Relaxed surfaces of Ir2Te3Se3 (P21)

Miller indices refer to the conventional cell with roughly a = 8.8 Å, b = 6.2 Å, c = 13.9 Å, beta = 108.4°. A slab's termination, or an adsorbate's site, needn't be the most stable one. Unless it was free, the lattice is the bulk crystal's, which may come from another functional.

A (100) slab (16 Ir, 24 Se and 24 Te atoms), relaxed in r2SCAN+rVV10:
64
Lattice="6.2271 0 0 0 13.9761 0 0 0 29.2532" pbc="T T F"
Te 0.646 2.466 7.154
Te 2.219 5.976 7.225
Te 0.916 12.896 7.323
Se 3.942 4.022 7.372
Se 5.351 10.998 7.375
Se 2.384 9.541 7.49
Ir 6.109 4.904 7.842
Te 5.407 7.454 8.006
Se 3.957 0.246 8.074
Ir 3.213 11.805 8.06
Ir 0.052 0.688 9.084
Ir 3.032 7.733 9.105
Te 2.469 1.167 10.019
Te 0.885 4.475 10.107
Se 0.682 8.022 10.092
Se 2.264 11.591 10.251
Se 5.549 2.446 10.747
Se 3.865 5.969 10.704
Te 3.849 9.556 10.766
Te 5.504 12.88 10.826
Ir 6.222 6.273 11.74
Ir 3.075 13.319 11.842
Te 2.402 6.519 12.784
Se 0.758 13.652 12.832
Se 2.291 3.074 12.851
Se 0.809 10.073 12.875
Ir 0.059 2.083 13.141
Ir 3.043 9.074 13.209
Se 5.487 4.507 13.469
Te 5.495 8.14 13.51
Te 3.838 1.166 13.558
Te 3.844 11.566 13.721
Te 0.731 5.21 15.532
Te 0.725 1.634 15.695
Te 2.382 8.636 15.743
Se 2.374 12.269 15.784
Ir 6.156 7.702 16.044
Ir 3.172 0.717 16.112
Se 3.872 3.124 16.421
Se 3.922 6.702 16.378
Se 5.404 13.702 16.402
Te 5.516 10.257 16.469
Ir 6.188 3.457 17.411
Ir 3.108 10.503 17.513
Te 2.391 3.896 18.427
Se 2.435 0.354 18.506
Te 0.735 7.219 18.488
Se 0.751 10.807 18.549
Se 5.378 5.185 19.002
Te 3.999 12.301 19.146
Te 5.582 1.632 19.234
Se 3.795 8.754 19.161
Ir 6.145 9.042 20.148
Ir 3.165 2.112 20.169
Se 0.844 2.553 21.179
Ir 0.1 4.97 21.193
Te 2.294 9.322 21.248
Ir 2.996 11.872 21.411
Se 5.497 7.235 21.763
Te 4.03 3.88 21.93
Se 2.237 5.777 21.878
Se 0.828 12.754 21.881
Te 5.333 10.799 22.028
Te 3.76 0.334 22.099

A (102) slab (24 Ir, 36 Se and 36 Te atoms), relaxed in r2SCAN+rVV10:
96
Lattice="6.2271 0 0 0 25.7744 0 0 0 27.6312" pbc="T T F"
Te 5.261 3.921 7.203
Te 2.11 2.369 7.472
Se 4.173 16.87 7.503
Te 1.094 15.47 7.612
Te 3.614 7.337 7.691
Ir 2.945 4.818 7.975
Ir 0.148 17.875 8.102
Se 5.597 20.168 8.063
Se 0.611 5.773 8.264
Te 2.592 18.918 8.33
Se 3.878 0.818 8.62
Ir 5.998 1.842 8.626
Te 3.773 10.919 8.661
Se 5.493 13.918 8.707
Se 5.451 23.47 8.807
Se 0.778 9.168 8.915
Ir 3.395 14.981 8.88
Se 2.216 21.883 9.089
Te 0.669 25.365 9.724
Ir 2.998 8.694 9.919
Se 2.485 12.842 9.899
Ir 0.038 21.495 10.131
Se 3.85 4.703 10.166
Te 5.526 17.603 10.444
Te 0.808 3.119 10.581
Ir 6.179 5.589 10.665
Te 5.462 8.185 10.704
Se 2.33 16.196 10.716
Ir 3.108 18.589 10.897
Te 3.824 21.095 10.98
Te 2.344 6.517 11.293
Se 0.782 19.477 11.468
Te 5.488 11.753 11.615
Se 3.887 24.45 11.808
Te 2.365 10.02 12.113
Ir 3.099 12.571 12.34
Te 0.718 22.869 12.28
Ir 6.215 25.366 12.342
Se 5.512 2.022 12.419
Te 3.861 15.056 12.505
Te 2.408 0.573 12.755
Ir 6.132 9.51 12.931
Se 0.753 13.46 12.919
Se 5.471 5.386 13.122
Ir 3.16 22.439 13.177
Te 3.823 18.472 13.46
Se 2.283 3.903 13.577
Se 3.893 8.917 13.83
Se 0.78 16.857 13.801
Se 5.396 21.871 14.054
Te 0.709 7.303 14.171
Ir 0.046 3.335 14.455
Se 2.358 20.388 14.509
Se 3.866 12.315 14.712
Ir 3.019 16.264 14.7
Te 5.521 25.202 14.876
Te 0.747 10.719 15.126
Se 2.398 23.752 15.212
Ir 3.102 0.409 15.289
Ir 6.213 13.204 15.291
Te 3.831 2.905 15.351
Te 5.479 15.755 15.518
Se 0.773 1.325 15.824
Te 2.374 14.021 16.017
Se 3.896 6.298 16.163
Te 5.458 19.258 16.338
Te 0.71 4.679 16.652
Ir 6.221 7.186 16.734
Se 5.443 9.578 16.915
Te 2.348 17.59 16.927
Ir 3.065 20.185 16.966
Te 3.921 22.656 17.05
Te 2.413 8.171 17.188
Ir 3.151 4.279 17.501
Se 0.737 21.071 17.465
Se 5.599 12.932 17.732
Ir 6.112 17.08 17.713
Te 3.782 0.409 17.907
Se 5.33 3.891 18.542
Se 3.892 16.606 18.716
Se 2.337 2.304 18.824
Ir 0.281 10.793 18.751
Se 2.38 11.857 18.924
Te 0.66 14.856 18.971
Ir 2.884 23.932 19.005
Se 0.764 24.957 19.012
Te 5.705 6.857 19.301
Se 3.725 20.001 19.367
Ir 3.261 7.9 19.529
Se 2.484 5.606 19.568
Ir 6.058 20.956 19.656
Te 0.5 18.438 19.94
Te 4.208 10.304 20.02
Se 1.06 8.905 20.129
Te 5.224 23.406 20.16
Te 2.147 21.854 20.428

A (001) slab (8 Ir, 12 Se and 12 Te atoms), relaxed in r2SCAN+rVV10 with the first 10 atoms held:
32
Lattice="6.2271 0 0 0 8.8385 0 0 0 26.4535" pbc="T T F"
Se 5.406 5.586 11.479
Se 2.38 7.769 11.517
Se 2.356 4.513 12.64
Te 3.846 2.342 12.663
Te 3.887 7.742 13.656
Se 0.796 1.096 13.805
Te 5.501 4.519 14.77
Ir 3.033 1.075 14.859
Ir 3.094 5.582 14.864
Se 0.737 6.655 14.916
Se 2.188 3.069 7.223
Se 5.551 1.067 7.273
Te 2.418 8.829 8.084
Se 3.944 6.684 8.306
Ir 0.085 3.165 8.408
Ir 6.224 7.817 8.388
Te 3.823 3.337 9.236
Te 0.74 5.522 9.426
Ir 3.082 1.106 10.425
Se 0.777 2.159 10.49
Ir 3.167 5.599 10.457
Te 5.493 8.835 10.557
Te 5.485 1.091 15.846
Te 2.372 3.356 16.124
Se 3.844 6.597 17.001
Ir 6.196 7.665 17.021
Ir 6.153 3.329 17.06
Te 2.358 8.735 17.172
Se 3.922 3.445 18.159
Te 0.641 5.527 18.433
Se 5.647 8.649 19.226
Te 0.569 2.053 19.301

A (101) slab (16 Ir, 24 Se and 24 Te atoms), relaxed in r2SCAN+rVV10 with the first 28 atoms held:
64
Lattice="6.2271 0 0 0 18.7539 0 0 0 28.3146" pbc="T T F"
Te 5.496 8.667 11.739
Te 2.416 0.829 11.755
Se 5.494 2.297 11.834
Te 2.387 6.894 11.83
Se 5.406 14.94 11.834
Se 2.356 13.36 11.897
Se 5.47 5.393 13.341
Se 2.292 3.814 13.404
Te 5.501 11.86 13.408
Se 2.38 16.457 13.404
Te 2.382 10.087 13.499
Te 5.53 17.925 13.483
Ir 0.055 3.072 14.116
Ir 3.096 0.018 14.158
Ir 6.147 9.394 14.202
Ir 3.094 12.545 14.225
Se 0.772 0.783 14.907
Te 3.83 2.424 14.897
Te 0.733 6.945 14.859
Se 3.91 8.634 14.933
Te 3.887 14.926 14.898
Se 0.737 13.267 15.021
Se 3.851 11.739 16.465
Te 0.717 3.828 16.589
Se 3.885 5.469 16.579
Te 0.774 10.079 16.588
Se 0.796 16.372 16.553
Te 3.846 18.061 16.626
Te 2.233 3.91 7.118
Te 5.372 5.493 7.208
Se 4.154 1.922 7.79
Ir 6.167 3.173 8.091
Ir 3.045 6.122 8.196
Te 0.316 0.603 8.526
Te 3.688 8.622 8.565
Se 0.695 6.983 8.749
Te 0.851 3.813 10.344
Se 3.908 5.436 10.286
Se 0.788 10.102 10.267
Te 3.821 11.825 10.359
Te 0.789 16.326 10.361
Se 3.893 17.905 10.387
Ir 6.222 6.181 11.015
Ir 3.037 9.35 11.037
Ir 6.219 18.738 11.104
Ir 3.18 15.72 11.322
Ir 3.001 15.575 17.138
Ir 3.152 3.187 17.336
Ir 6.221 6.224 17.297
Ir 6.184 12.447 17.255
Se 2.376 0.891 18.036
Te 2.408 7.075 17.984
Se 5.437 8.501 17.985
Te 5.431 14.931 18.028
Te 2.352 13.177 18.094
Se 5.334 2.609 18.257
Se 5.632 11.549 19.547
Se 2.468 3.977 19.673
Te 5.705 5.302 19.706
Ir 0.237 9.237 20.028
Ir 3.237 6.224 20.181
Se 2.368 10.268 20.328
Se 1.059 7.106 21.013
Te 4.163 8.514 21.153

A (101) slab (16 Ir, 24 Se and 24 Te atoms), relaxed in r2SCAN+rVV10 with the first 28 atoms held:
64
Lattice="6.2271 0 0 0 18.7539 0 0 0 28.3146" pbc="T T F"
Te 5.496 8.667 11.739
Te 2.416 0.829 11.755
Se 5.494 2.297 11.834
Te 2.387 6.894 11.83
Se 5.406 14.94 11.834
Se 2.356 13.36 11.897
Se 5.47 5.393 13.341
Se 2.292 3.814 13.404
Te 5.501 11.86 13.408
Se 2.38 16.457 13.404
Te 2.382 10.087 13.499
Te 5.53 17.925 13.483
Ir 0.055 3.072 14.116
Ir 3.096 0.018 14.158
Ir 6.147 9.394 14.202
Ir 3.094 12.545 14.225
Se 0.772 0.783 14.907
Te 3.83 2.424 14.897
Te 0.733 6.945 14.859
Se 3.91 8.634 14.933
Te 3.887 14.926 14.898
Se 0.737 13.267 15.021
Se 3.851 11.739 16.465
Te 0.717 3.828 16.589
Se 3.885 5.469 16.579
Te 0.774 10.079 16.588
Se 0.796 16.372 16.553
Te 3.846 18.061 16.626
Te 2.212 3.905 7.13
Te 5.354 5.507 7.208
Se 4.065 2.004 7.822
Ir 6.123 3.176 8.093
Ir 3.032 6.144 8.199
Te 0.356 0.615 8.532
Te 3.707 8.637 8.562
Se 0.682 6.985 8.753
Te 0.839 3.808 10.337
Se 3.9 5.438 10.281
Se 0.795 10.085 10.252
Te 3.805 11.827 10.346
Te 0.791 16.33 10.362
Se 3.899 17.91 10.382
Ir 6.217 6.179 11.018
Ir 3.035 9.354 11.039
Ir 0 18.739 11.109
Ir 3.181 15.723 11.32
Ir 3.003 15.576 17.139
Ir 3.156 3.188 17.337
Ir 6.217 6.224 17.298
Ir 6.188 12.448 17.255
Se 2.381 0.895 18.036
Te 2.404 7.075 17.983
Se 5.434 8.502 17.984
Te 5.433 14.931 18.03
Te 2.353 13.178 18.094
Se 5.346 2.585 18.236
Se 5.623 11.556 19.542
Se 2.475 3.983 19.67
Te 5.692 5.307 19.711
Ir 0.223 9.246 20.031
Ir 3.232 6.237 20.183
Se 2.35 10.272 20.346
Se 1.038 7.103 21.007
Te 4.151 8.522 21.156
